Relaxed surfaces of ZnTi2PtIr2 (C2/m)

Miller indices refer to the conventional cell with roughly a = 8.0 Å, b = 4.1 Å, c = 5.4 Å, beta = 100.0°. A slab's termination, or an adsorbate's site, needn't be the most stable one. Unless it was free, the lattice is the bulk crystal's, which may come from another functional.

A (310) slab (8 Ir, 4 Pt, 8 Ti and 4 Zn atoms), relaxed in RPBE:
24
Lattice="5.4471 0 0 0.7866 7.4079 0 0 0 21.5481" pbc="T T F"
Zn 5.825 3.703 7.198
Ti 1.794 1.245 7.38
Ti 4.379 6.146 7.391
Ir 4.537 1.214 7.528
Pt 3.1 3.692 7.457
Ir 1.644 6.178 7.524
Pt 2.692 0.001 9.593
Ti 4.009 2.435 9.633
Ir 1.22 2.463 9.599
Ti 2.172 4.923 9.612
Ir 4.938 4.918 9.623
Zn 6.187 7.386 9.68
Ti 1.438 1.032 11.915
Ir 4.227 1.004 11.949
Zn 5.494 3.489 11.869
Ir 1.296 5.957 11.925
Ti 4.061 5.952 11.936
Pt 2.755 3.466 11.955
Ir 0.911 2.253 14.02
Ir 4.59 4.697 14.024
Pt 3.133 7.183 14.091
Ti 3.653 2.222 14.168
Ti 1.855 4.729 14.157
Zn 5.856 7.172 14.35

A (310) slab with CO added as an adsorbate (1 C, 8 Ir, 1 O, 4 Pt, 8 Ti and 4 Zn atoms), relaxed in RPBE with the first 12 atoms held:
26
Lattice="5.4471 0 0 0.7866 7.4079 0 0 0 21.5481" pbc="T T F"
Zn 5.825 3.703 5.948
Ti 1.794 1.245 6.13
Ti 4.379 6.146 6.141
Pt 3.1 3.692 6.207
Ir 4.537 1.214 6.278
Ir 1.644 6.178 6.274
Pt 2.692 0.001 8.343
Ir 1.22 2.463 8.349
Ti 4.009 2.435 8.383
Ti 2.172 4.923 8.362
Ir 4.938 4.918 8.373
Zn 6.187 7.386 8.43
Ti 1.428 0.968 10.595
Zn 5.401 3.434 10.646
Ir 4.195 0.989 10.732
Ir 1.221 5.921 10.677
Ti 3.995 5.888 10.675
Pt 2.607 3.388 10.764
Ir 4.424 4.678 12.787
Pt 3.004 7.155 12.796
Ti 3.499 2.16 12.909
Ti 1.749 4.733 12.905
Ir 0.714 2.259 12.98
Zn 5.694 7.075 13.048
C 0.764 2.222 14.843
O 0.807 2.187 16.01
